Relaxed structures from a DFT study of these cases:
- tricarbonyl(trimethylenemethane)ruthenium adsorbed on a full inhibitor layer of benzenethiol (bound by PhSH + NH2* → C6H5S* + NH3; 3.4 per nm²) on amorphous Si3N4 with 4.3 NH2 and 4.3 NH per nm²
- the reaction Ru(tmm)(CO)3 → Ru(tmm)(CO)2* + CO (Ru(tmm)(CO)3 = tricarbonyl(trimethylenemethane)ruthenium) at a full inhibitor layer of benzenethiol (bound by PhSH + NH2* → C6H5S* + NH3; 3.4 per nm²) on amorphous Si3N4 with 4.3 NH2 and 4.3 NH per nm²
- the reaction [C6H5S]* + Ru(tmm)(CO)3 → [C6H5S]Ru(tmm)(CO)2* + CO (Ru(tmm)(CO)3 = tricarbonyl(trimethylenemethane)ruthenium) at a full inhibitor layer of benzenethiol (bound by PhSH + NH2* → C6H5S* + NH3; 3.4 per nm²) on amorphous Si3N4 with 4.3 NH2 and 4.3 NH per nm²
- the reaction N-H* + Ru(tmm)(CO)3 → N-Ru(CO)3(tmm·H)* (Ru(tmm)(CO)3 = tricarbonyl(trimethylenemethane)ruthenium) at a full inhibitor layer of benzenethiol (bound by PhSH + NH2* → C6H5S* + NH3; 3.4 per nm²) on amorphous Si3N4 with 4.3 NH2 and 4.3 NH per nm²
- tricarbonyl(trimethylenemethane)ruthenium adsorbed on a full inhibitor layer of benzenethiol (bound by PhSH + NH2* → C6H5S* + NH3; 3.4 per nm²), less one molecule per cell, on amorphous Si3N4 with 4.3 NH2 and 4.3 NH per nm²
- the reaction N-H* + Ru(tmm)(CO)3 → N-Ru(CO)3(tmm·H)* (Ru(tmm)(CO)3 = tricarbonyl(trimethylenemethane)ruthenium) at a full inhibitor layer of benzenethiol (bound by PhSH + NH2* → C6H5S* + NH3; 3.4 per nm²), less one molecule per cell, on amorphous Si3N4 with 4.3 NH2 and 4.3 NH per nm²
- the reaction Ru(tmm)(CO)3 → Ru(tmm)(CO)2* + CO (Ru(tmm)(CO)3 = tricarbonyl(trimethylenemethane)ruthenium) at a full inhibitor layer of benzenethiol (bound by PhSH + NH2* → C6H5S* + NH3; 3.4 per nm²), less one molecule per cell, on amorphous Si3N4 with 4.3 NH2 and 4.3 NH per nm²
- the reaction [C6H5S]* + Ru(tmm)(CO)3 → [C6H5S]Ru(tmm)(CO)2* + CO (Ru(tmm)(CO)3 = tricarbonyl(trimethylenemethane)ruthenium) at a full inhibitor layer of benzenethiol (bound by PhSH + NH2* → C6H5S* + NH3; 3.4 per nm²), less one molecule per cell, on amorphous Si3N4 with 4.3 NH2 and 4.3 NH per nm²

They can include metastable forms and reference structures, such as a clean host or a free molecule. Learned potentials proposed many of the starting structures, and made any amorphous part.

A slab (C31H46N42O3RuS4Si31), relaxed in r2SCAN+rVV10 with the first 39 atoms held:
158
Lattice="10.7284 0 0 0.5929 10.8538 0 0 0 30" pbc="T T F"
H 2.188 4.547 6
H 5.754 2.33 6.18
H 10.494 4.261 6.169
H 3.997 7.335 6.398
H 6.981 8.052 6.418
H 3.483 2.948 6.589
H 6.258 10.457 6.727
H 5.228 4.859 6.786
Si 1.007 4.577 6.898
H 1.956 8.568 7.009
H 10.335 1.802 7.178
N 3.734 6.919 7.282
Si 5.192 1.868 7.478
N 3.711 2.662 7.536
N 8.811 6.255 7.483
H 2.967 10.382 7.474
N 5.474 0.144 7.553
H 8.732 0.884 7.606
H 11.187 8.916 7.608
N 0.959 6.191 7.706
Si 7.428 7.49 7.714
N 8.138 0.096 7.828
Si 4.791 5.75 7.882
Si 2.231 7.385 7.867
N 10.335 8.554 8.019
N 1.193 3.546 8.275
Si 10.277 6.88 8.401
N 3.258 10.443 8.433
Si 10.619 2.415 8.501
N 6.178 6.616 8.522
Si 6.697 0.455 8.707
N 6.376 2.136 8.839
Si 2.889 3.427 8.774
Si 9.291 9.658 8.783
Si 8.696 4.95 8.914
N 7.897 8.588 8.904
N 9.094 3.269 8.985
N 3.942 4.813 9.137
N 2.371 7.853 9.543
Si 2.258 0.799 9.617
N 0.539 1.142 9.555
Si 3.48 9.26 9.635
Si 7.493 3.032 9.838
N 9.8 5.954 9.771
N 7.271 4.741 9.888
N 3.06 2.278 10.021
N 4.979 8.645 10.029
Si 6.639 8.918 10.039
Si 6.424 6.2 10.215
N 7.103 10.531 10.339
N 9.644 10.532 10.311
Si 3.934 5.083 10.828
N 3.407 10.56 10.809
Si 10.519 0.289 10.898
Si 1.977 7.065 11.098
N 7.032 7.59 11.095
N 5.009 6.283 11.23
N 2.32 5.339 11.304
Si 10.056 5.761 11.426
N 7.766 2.473 11.468
Si 8.425 10.328 11.504
Si 4.707 7.936 11.633
N 0.959 9.713 11.619
Si 3.638 2.447 11.651
N 4.633 3.795 11.672
N 11.108 7.087 11.669
N 10.558 4.126 11.779
N 3.037 7.992 12.139
N 4.736 1.246 12.185
N 10.481 1.393 12.258
Si 9.436 2.81 12.284
N 8.955 8.853 12.343
Si 4.366 10.694 12.251
Si 1.449 4.252 12.384
Si 10.634 8.575 12.387
Si 6.446 1.738 12.524
N 8.762 6.029 12.497
Si 7.927 7.489 12.531
H 4.878 4.113 12.607
N 5.27 9.273 12.616
N 2.215 2.698 12.652
Si 2.126 9.345 12.839
N 7.382 0.368 12.887
H 8.595 5.291 13.181
Si 1.242 1.36 13.271
N 2.929 10.816 13.327
H 5.507 9.167 13.599
H 7.898 10.681 13.737
N 9.071 3.38 13.839
N 0.853 8.731 13.847
S 1.142 5.237 14.297
S 6.107 2.877 14.354
H 8.325 3.015 14.412
H 9.825 3.775 14.388
S 6.801 7.381 14.375
H 0.952 7.896 14.414
H 3.928 1.055 14.95
H 2.762 7.413 15.243
S 0.408 1.618 15.268
C 2.64 5.261 15.257
C 6 1.425 15.384
H 2.793 3.137 15.448
H 9.167 8.762 15.366
C 4.81 0.708 15.471
C 8.107 6.892 15.488
C 3.161 6.495 15.657
C 3.19 4.09 15.77
H 7.273 4.939 15.807
C 9.131 7.779 15.82
H 1.344 9.667 15.847
H 8.067 1.523 15.997
C 7.131 0.98 16.072
C 8.069 5.625 16.072
H 4.426 9.83 16.241
C 5.354 10.386 16.207
C 1.349 0.753 16.514
C 4.192 6.548 16.586
C 1.854 10.218 16.628
C 4.216 4.152 16.705
C 10.112 7.391 16.724
C 7.657 10.67 16.827
H 4.588 7.511 16.887
C 6.477 9.938 16.889
C 9.059 5.247 16.971
H 10.904 8.086 16.975
H 4.625 3.232 17.107
C 4.714 5.378 17.126
C 10.083 6.126 17.3
H 9.031 4.253 17.404
H 8.537 10.323 17.351
C 1.963 1.487 17.53
H 1.999 2.567 17.466
H 6.444 9.016 17.459
C 2.389 9.577 17.74
H 2.319 8.497 17.82
H 5.513 5.42 17.855
H 10.863 5.825 17.989
H 9.827 0.792 18.268
O 6.84 3.148 18.504
C 2.507 0.836 18.631
C 3.019 10.307 18.742
H 10.078 10.048 19.111
C 9.627 0.265 19.194
C 7.317 2.43 19.258
H 2.985 1.418 19.411
H 10.389 2.781 19.597
H 3.441 9.803 19.603
C 10.164 0.787 20.409
O 6.613 9.934 20.414
Ru 8.141 1.278 20.538
C 10.183 2.213 20.497
C 7.393 10.77 20.469
H 10.473 2.677 21.432
C 9.742 0.109 21.595
H 10.19 9.89 21.556
C 7.48 2.186 22.085
H 10.019 0.52 22.557
O 7.125 2.726 23.029

A slab (C31H46N42O3RuS4Si31), relaxed in r2SCAN+rVV10 with the first 39 atoms held:
158
Lattice="10.7284 0 0 0.5929 10.8538 0 0 0 30" pbc="T T F"
H 2.188 4.547 6
H 5.754 2.33 6.18
H 10.494 4.261 6.169
H 3.997 7.335 6.398
H 6.981 8.052 6.418
H 3.483 2.948 6.589
H 6.258 10.457 6.727
H 5.228 4.859 6.786
Si 1.007 4.577 6.898
H 1.956 8.568 7.009
H 10.335 1.802 7.178
N 3.734 6.919 7.282
Si 5.192 1.868 7.478
N 3.711 2.662 7.536
N 8.811 6.255 7.483
H 2.967 10.382 7.474
N 5.474 0.144 7.553
H 8.732 0.884 7.606
H 11.187 8.916 7.608
N 0.959 6.191 7.706
Si 7.428 7.49 7.714
N 8.138 0.096 7.828
Si 4.791 5.75 7.882
Si 2.231 7.385 7.867
N 10.335 8.554 8.019
N 1.193 3.546 8.275
Si 10.277 6.88 8.401
N 3.258 10.443 8.433
Si 10.619 2.415 8.501
N 6.178 6.616 8.522
Si 6.697 0.455 8.707
N 6.376 2.136 8.839
Si 2.889 3.427 8.774
Si 9.291 9.658 8.783
Si 8.696 4.95 8.914
N 7.897 8.588 8.904
N 9.094 3.269 8.985
N 3.942 4.813 9.137
N 2.371 7.853 9.543
Si 2.258 0.799 9.617
N 0.539 1.141 9.554
Si 3.481 9.26 9.635
Si 7.493 3.032 9.837
N 9.799 5.954 9.771
N 7.271 4.741 9.888
N 3.059 2.278 10.021
N 4.981 8.644 10.028
Si 6.641 8.92 10.039
Si 6.425 6.2 10.215
N 7.103 10.533 10.34
N 9.643 10.536 10.31
Si 3.933 5.082 10.827
N 3.408 10.56 10.808
Si 10.519 0.29 10.896
Si 1.978 7.061 11.097
N 7.03 7.591 11.099
N 5.011 6.281 11.23
N 2.319 5.335 11.303
Si 10.055 5.761 11.427
N 7.766 2.473 11.467
Si 8.425 10.337 11.506
Si 4.712 7.934 11.631
N 0.96 9.713 11.616
Si 3.634 2.445 11.653
N 4.629 3.792 11.671
N 11.109 7.085 11.669
N 10.556 4.126 11.78
N 3.041 7.989 12.136
N 4.734 1.246 12.187
Si 4.367 10.693 12.25
N 10.478 1.392 12.255
Si 9.435 2.809 12.284
N 8.959 8.859 12.339
Si 1.449 4.248 12.385
Si 10.636 8.575 12.384
Si 6.441 1.747 12.525
N 8.762 6.034 12.5
Si 7.931 7.497 12.532
H 4.871 4.11 12.607
N 5.271 9.273 12.615
N 2.211 2.692 12.656
Si 2.129 9.341 12.833
N 7.377 0.376 12.892
H 8.596 5.297 13.186
Si 1.237 1.351 13.274
N 2.929 10.811 13.325
H 5.501 9.169 13.6
H 7.883 10.684 13.738
N 9.071 3.379 13.839
N 0.861 8.718 13.841
S 6.094 2.919 14.337
S 1.159 5.221 14.306
H 8.332 3.006 14.413
H 9.83 3.766 14.389
S 6.824 7.426 14.387
H 0.97 7.876 14.396
H 3.91 1.107 14.907
H 2.944 7.328 15.108
S 0.37 1.563 15.266
C 2.659 5.2 15.266
C 4.782 0.759 15.442
C 5.969 1.483 15.383
H 9.219 8.754 15.405
C 8.12 6.903 15.496
H 2.645 3.089 15.594
C 3.272 6.414 15.588
H 7.247 4.965 15.778
C 9.162 7.764 15.842
H 1.426 9.604 15.767
C 3.117 4.025 15.857
H 8.022 1.594 16.042
C 7.088 1.047 16.097
C 8.055 5.628 16.058
H 4.401 9.862 16.172
C 5.321 10.429 16.164
C 1.297 0.693 16.522
C 4.3 6.448 16.522
C 1.883 10.153 16.58
C 10.139 7.334 16.733
C 4.139 4.068 16.797
H 4.77 7.395 16.764
C 7.607 10.729 16.84
C 6.434 9.985 16.863
C 9.034 5.213 16.953
H 10.955 8.002 16.985
C 4.726 5.279 17.143
H 4.472 3.146 17.262
C 10.081 6.062 17.289
H 8.981 4.215 17.376
H 6.396 9.053 17.414
H 8.475 10.386 17.386
C 1.832 1.42 17.587
H 1.802 2.502 17.567
H 2.436 8.414 17.707
C 2.435 9.5 17.677
H 5.521 5.316 17.879
H 10.856 5.731 17.972
H 10.433 9.982 18.477
C 2.388 0.759 18.676
C 2.993 10.224 18.723
H 9.323 0.802 19.033
O 7.522 7.437 19.049
C 10.142 10.629 19.295
H 2.813 1.335 19.49
H 3.425 9.712 19.575
C 7.965 8.299 19.657
H 11.058 8.275 20.116
O 5.819 0.85 20.198
C 6.652 0.092 20.402
C 10.656 10.349 20.597
Ru 8.674 9.716 20.731
C 10.779 8.959 20.909
H 9.308 1.348 21.433
C 9.533 0.31 21.645
H 11.059 8.669 21.914
C 8.01 9.021 22.383
H 9.791 0.078 22.67
O 7.652 8.62 23.393

A slab (C31H46N42O3RuS4Si31), relaxed in r2SCAN+rVV10 with the first 39 atoms held:
158
Lattice="10.7284 0 0 0.5929 10.8538 0 0 0 30" pbc="T T F"
H 2.188 4.547 6
H 5.754 2.33 6.18
H 10.494 4.261 6.169
H 3.997 7.335 6.398
H 6.981 8.052 6.418
H 3.483 2.948 6.589
H 6.258 10.457 6.727
H 5.228 4.859 6.786
Si 1.007 4.577 6.898
H 1.956 8.568 7.009
H 10.335 1.802 7.178
N 3.734 6.919 7.282
Si 5.192 1.868 7.478
N 3.711 2.662 7.536
N 8.811 6.255 7.483
H 2.967 10.382 7.474
N 5.474 0.144 7.553
H 8.732 0.884 7.606
H 11.187 8.916 7.608
N 0.959 6.191 7.706
Si 7.428 7.49 7.714
N 8.138 0.096 7.828
Si 4.791 5.75 7.882
Si 2.231 7.385 7.867
N 10.335 8.554 8.019
N 1.193 3.546 8.275
Si 10.277 6.88 8.401
N 3.258 10.443 8.433
Si 10.619 2.415 8.501
N 6.178 6.616 8.522
Si 6.697 0.455 8.707
N 6.376 2.136 8.839
Si 2.889 3.427 8.774
Si 9.291 9.658 8.783
Si 8.696 4.95 8.914
N 7.897 8.588 8.904
N 9.094 3.269 8.985
N 3.942 4.813 9.137
N 2.371 7.853 9.543
Si 2.258 0.799 9.617
N 0.539 1.142 9.555
Si 3.479 9.26 9.635
Si 7.493 3.032 9.838
N 9.799 5.954 9.771
N 7.271 4.741 9.888
N 3.061 2.278 10.021
N 4.979 8.646 10.03
Si 6.639 8.919 10.038
Si 6.424 6.2 10.215
N 7.104 10.532 10.338
N 9.646 10.533 10.31
Si 3.934 5.083 10.828
N 3.405 10.56 10.809
Si 10.52 0.29 10.899
Si 1.977 7.064 11.098
N 7.032 7.59 11.096
N 5.009 6.283 11.229
N 2.32 5.337 11.302
Si 10.054 5.763 11.427
N 7.764 2.472 11.469
Si 8.427 10.329 11.502
Si 4.707 7.935 11.633
N 0.96 9.715 11.622
Si 3.637 2.446 11.652
N 4.633 3.794 11.673
N 11.108 7.087 11.668
N 10.555 4.126 11.779
N 3.037 7.991 12.139
N 4.734 1.244 12.183
Si 4.364 10.693 12.25
N 10.479 1.394 12.259
Si 9.434 2.81 12.285
N 8.957 8.854 12.339
Si 1.448 4.251 12.383
Si 10.635 8.575 12.386
Si 6.443 1.733 12.522
N 8.761 6.033 12.501
Si 7.927 7.494 12.532
H 4.873 4.115 12.609
N 5.27 9.274 12.616
N 2.213 2.697 12.652
Si 2.127 9.343 12.841
N 7.381 0.366 12.886
H 8.595 5.293 13.184
Si 1.241 1.358 13.273
N 2.931 10.815 13.328
H 5.486 9.168 13.604
H 7.898 10.678 13.735
N 9.064 3.382 13.838
N 0.854 8.724 13.847
S 1.144 5.24 14.295
S 6.094 2.864 14.356
H 8.296 3.044 14.398
H 9.815 3.773 14.396
S 6.798 7.414 14.375
H 0.96 7.882 14.403
H 3.97 1.002 15.036
S 0.408 1.6 15.271
C 2.636 5.248 15.261
H 2.776 7.4 15.273
C 6.048 1.421 15.403
H 2.775 3.122 15.425
H 9.239 8.661 15.384
C 4.874 0.683 15.538
C 8.07 6.855 15.491
C 3.165 6.474 15.679
C 3.176 4.068 15.763
H 7.12 4.957 15.792
C 9.142 7.679 15.834
H 1.316 9.643 15.845
H 8.134 1.56 15.939
C 7.209 1.008 16.06
C 7.951 5.593 16.069
C 5.465 10.377 16.303
H 4.548 9.808 16.384
C 1.356 0.722 16.504
C 4.183 6.508 16.623
C 1.838 10.189 16.622
C 4.187 4.11 16.714
C 10.091 7.229 16.743
C 7.785 10.708 16.833
H 4.584 7.465 16.94
C 8.904 5.155 16.98
H 10.924 7.872 17.002
C 6.62 9.958 16.95
H 4.578 3.183 17.114
C 4.685 5.328 17.159
C 9.979 5.968 17.318
H 8.694 10.387 17.327
H 8.806 4.165 17.413
C 1.986 1.449 17.515
H 2.032 2.528 17.453
H 6.623 9.045 17.535
C 2.364 9.543 17.736
H 2.278 8.465 17.82
H 5.468 5.356 17.907
H 10.733 5.618 18.014
H 9.39 2.033 18.115
H 10.12 0.416 18.587
C 2.52 0.794 18.619
C 3.006 10.268 18.736
C 9.688 1.356 18.908
O 5.78 2.313 19.083
H 3.008 1.372 19.394
C 6.678 1.862 19.632
H 3.426 9.758 19.595
H 9.071 3.784 19.85
O 8.144 9.068 20.053
C 10.098 1.897 20.165
C 8.373 10.171 20.262
Ru 8.192 1.16 20.559
C 9.384 3.06 20.592
H 0.638 10.827 20.895
C 10.336 0.921 21.182
H 9.563 3.446 21.587
H 10.535 1.257 22.193
C 7.457 1.294 22.321
O 7.047 1.381 23.385

A slab (C24H40N42S4Si31), relaxed in r2SCAN+rVV10 with the first 39 atoms held:
141
Lattice="10.7284 0 0 0.5929 10.8538 0 0 0 27.5" pbc="T T F"
H 2.188 4.547 6
H 5.754 2.33 6.18
H 10.494 4.261 6.169
H 3.997 7.335 6.398
H 6.981 8.052 6.417
H 3.483 2.948 6.589
H 6.258 10.457 6.727
H 5.228 4.859 6.786
Si 1.007 4.577 6.898
H 1.956 8.568 7.009
H 10.335 1.802 7.178
N 3.734 6.919 7.282
Si 5.192 1.868 7.478
N 3.711 2.662 7.536
N 8.811 6.255 7.483
H 2.967 10.382 7.474
N 5.474 0.144 7.553
H 8.732 0.884 7.605
H 11.187 8.916 7.608
N 0.959 6.191 7.706
Si 7.428 7.49 7.714
N 8.138 0.096 7.828
Si 4.791 5.75 7.882
Si 2.231 7.385 7.867
N 10.335 8.554 8.019
N 1.193 3.546 8.275
Si 10.277 6.88 8.401
N 3.258 10.443 8.433
Si 10.619 2.415 8.501
N 6.178 6.616 8.522
Si 6.697 0.455 8.707
N 6.376 2.136 8.839
Si 2.889 3.427 8.774
Si 9.291 9.658 8.783
Si 8.696 4.95 8.914
N 7.897 8.588 8.904
N 9.094 3.269 8.985
N 3.942 4.813 9.137
N 2.371 7.853 9.543
N 0.543 1.131 9.54
Si 2.263 0.803 9.61
Si 3.485 9.262 9.629
Si 7.49 3.028 9.844
N 9.798 5.962 9.777
N 7.275 4.741 9.897
N 3.063 2.282 10.017
N 4.986 8.643 10.015
Si 6.647 8.921 10.044
Si 6.427 6.201 10.214
N 7.117 10.531 10.349
N 9.656 10.512 10.313
Si 3.93 5.096 10.827
N 3.419 10.565 10.794
Si 10.538 0.267 10.888
Si 1.97 7.076 11.11
N 7.049 7.587 11.096
N 5.011 6.296 11.233
N 2.316 5.348 11.315
Si 10.049 5.76 11.433
N 7.768 2.45 11.466
Si 8.44 10.333 11.512
Si 3.656 2.461 11.64
Si 4.698 7.952 11.62
N 0.972 9.695 11.626
N 4.645 3.811 11.657
N 11.105 7.077 11.712
N 10.542 4.125 11.776
N 3.041 7.997 12.147
N 4.759 1.261 12.153
N 10.506 1.384 12.225
Si 4.381 10.714 12.229
Si 9.446 2.779 12.257
Si 1.442 4.245 12.379
Si 10.652 8.577 12.433
N 8.967 8.855 12.375
N 8.758 6.027 12.521
Si 7.938 7.498 12.531
Si 6.455 1.729 12.57
N 2.228 2.711 12.633
H 4.958 4.138 12.568
N 5.281 9.292 12.582
N 7.416 0.372 12.913
Si 2.147 9.363 12.856
H 8.486 5.26 13.133
Si 1.267 1.367 13.248
N 2.961 10.834 13.294
H 5.485 9.157 13.568
N 9.053 3.265 13.838
H 7.976 10.674 13.756
N 0.88 8.775 13.874
H 9.804 3.727 14.345
S 1.057 5.154 14.324
S 5.87 2.807 14.391
H 3.863 6.026 14.363
S 6.75 7.417 14.358
H 8.619 2.595 14.454
H 1.003 8.044 14.562
H 9.609 6.651 14.782
S 0.487 1.509 15.245
C 3.64 5.496 15.284
C 2.383 4.928 15.477
H 6.574 0.282 15.667
C 9.189 7.05 15.695
C 7.87 7.494 15.733
C 6.931 2.403 15.754
H 3.347 1.7 15.935
H 7.454 4.455 16.112
H 5.573 5.829 16.127
C 1.59 0.482 16.189
C 7.1 1.082 16.175
C 4.596 5.396 16.287
C 2.929 0.811 16.394
C 7.562 3.434 16.456
H 0.61 9.934 16.588
C 2.085 4.284 16.681
H 1.105 3.844 16.817
H 10.992 6.736 16.8
C 9.967 7.089 16.846
C 1.646 10.19 16.775
C 7.332 7.966 16.935
H 6.305 8.311 16.962
C 4.318 10.842 17.183
H 4.762 0.257 17.35
C 7.925 0.795 17.256
C 8.366 3.142 17.549
C 4.308 4.747 17.482
C 2.45 9.372 17.56
H 8.66 10.617 17.555
C 3.047 4.196 17.678
C 3.786 9.695 17.766
C 8.56 1.822 17.944
C 9.435 7.551 18.045
H 2.032 8.475 18.005
H 8.859 3.951 18.075
C 8.113 7.982 18.083
H 5.067 4.668 18.251
H 4.407 9.058 18.385
H 2.813 3.681 18.602
H 9.21 1.592 18.779
H 10.043 7.57 18.941
H 7.684 8.342 19.011

A slab (C31H46N42O3RuS4Si31), relaxed in r2SCAN+rVV10 with the first 39 atoms held:
158
Lattice="10.7284 0 0 0.5929 10.8538 0 0 0 30" pbc="T T F"
H 2.188 4.547 6
H 5.754 2.33 6.18
H 10.494 4.261 6.169
H 3.997 7.335 6.398
H 6.981 8.052 6.417
H 3.483 2.948 6.589
H 6.258 10.457 6.727
H 5.228 4.859 6.786
Si 1.007 4.577 6.898
H 1.956 8.568 7.009
H 10.335 1.802 7.178
N 3.734 6.919 7.282
Si 5.192 1.868 7.478
N 3.711 2.662 7.536
N 8.811 6.255 7.483
H 2.967 10.382 7.474
N 5.474 0.144 7.553
H 8.732 0.884 7.606
H 11.187 8.916 7.608
N 0.959 6.191 7.706
Si 7.428 7.49 7.714
N 8.138 0.096 7.828
Si 4.791 5.75 7.882
Si 2.231 7.385 7.867
N 10.335 8.554 8.019
N 1.193 3.546 8.275
Si 10.277 6.88 8.401
N 3.258 10.443 8.433
Si 10.619 2.415 8.501
N 6.178 6.616 8.522
Si 6.697 0.455 8.707
N 6.376 2.136 8.839
Si 2.889 3.427 8.774
Si 9.291 9.658 8.783
Si 8.696 4.95 8.914
N 7.897 8.588 8.904
N 9.094 3.269 8.985
N 3.942 4.813 9.137
N 2.371 7.853 9.543
Si 2.242 0.797 9.614
N 0.522 1.129 9.564
Si 3.484 9.26 9.631
Si 7.491 3.032 9.833
N 9.795 5.967 9.777
N 7.277 4.744 9.896
N 3.055 2.273 10.01
N 4.991 8.661 10.024
Si 6.652 8.922 10.048
Si 6.431 6.207 10.216
N 9.664 10.467 10.338
N 7.127 10.529 10.353
Si 3.935 5.098 10.822
N 3.37 10.551 10.805
Si 10.519 0.276 10.933
Si 1.978 7.072 11.101
N 7.051 7.596 11.115
N 5.009 6.301 11.213
N 2.321 5.35 11.306
N 7.767 2.447 11.441
Si 10.047 5.766 11.433
Si 8.439 10.293 11.535
Si 3.656 2.465 11.627
N 4.661 3.807 11.64
Si 4.716 7.952 11.628
N 11.11 7.085 11.702
N 10.547 4.126 11.755
N 0.923 9.725 11.753
N 4.744 1.246 12.122
N 3.049 8.003 12.124
Si 4.357 10.716 12.226
N 10.494 1.41 12.265
Si 9.426 2.807 12.255
Si 1.44 4.261 12.382
Si 6.447 1.719 12.51
N 8.776 6.023 12.542
Si 10.645 8.541 12.493
N 8.957 8.827 12.459
N 2.245 2.735 12.625
H 4.925 4.134 12.566
Si 7.909 7.46 12.585
N 5.261 9.305 12.6
N 7.399 0.366 12.895
Si 2.171 9.347 12.869
H 8.518 5.213 13.112
N 2.345 0 13.31
Si 1.279 1.417 13.266
H 5.374 9.151 13.599
N 8.994 3.393 13.793
H 7.967 10.724 13.773
N 1.016 8.519 13.919
H 1.266 7.534 14.077
S 6.481 7.26 14.223
S 6.02 2.89 14.29
H 9.802 3.734 14.306
S 1.034 5.266 14.279
H 8.417 2.843 14.412
H 3.995 5.121 14.419
H 5.535 0.013 14.936
S 0.427 1.857 15.169
H 8.596 5.333 15.227
H 9.556 9.896 15.199
C 3.567 4.922 15.395
H 3.428 1.723 15.59
C 6.47 1.824 15.641
C 2.189 4.907 15.566
H 9.694 7.485 15.647
C 6.107 0.481 15.726
C 7.051 6.711 15.814
O 4.145 9.822 15.88
C 8.037 5.762 16.047
C 2.992 9.71 15.977
C 10.101 10.07 16.121
Ru 1.31 8.861 16.175
H 9.575 0.241 16.445
H 5.462 4.704 16.357
C 2.891 1.657 16.529
C 4.39 4.707 16.492
C 1.505 1.696 16.554
C 10.221 7.708 16.564
C 7.121 2.422 16.718
H 7.379 3.466 16.657
H 5.506 7.919 16.694
C 1.646 4.714 16.838
C 6.318 7.23 16.884
H 6.749 9.565 16.914
C 7.021 10.608 16.863
H 0.569 4.692 16.953
C 2.501 7.72 17.023
C 10.175 9.03 17.08
H 10.382 6.881 17.239
C 8.319 5.382 17.356
H 9.106 4.657 17.535
C 3.588 1.526 17.723
H 4.667 1.501 17.704
C 0.829 1.664 17.78
H 10.474 1.732 17.795
C 3.853 4.529 17.757
O 3.259 7.312 17.798
C 7.064 0.354 17.942
C 7.4 1.698 17.87
C 2.477 4.548 17.931
C 11.153 9.259 18.118
C 6.596 6.83 18.181
C 7.607 5.908 18.425
H 0.576 10.267 18.48
H 4.51 4.385 18.606
H 7.886 2.196 18.704
H 0.59 8.472 18.847
H 7.889 10.623 18.824
C 2.922 1.447 18.938
H 2.046 4.411 18.915
C 1.535 1.531 18.964
H 6.006 7.239 18.992
H 7.837 5.6 19.438
H 3.484 1.351 19.859
H 0.999 1.49 19.906
C 4.035 9.182 19.959
O 2.987 9.175 20.371
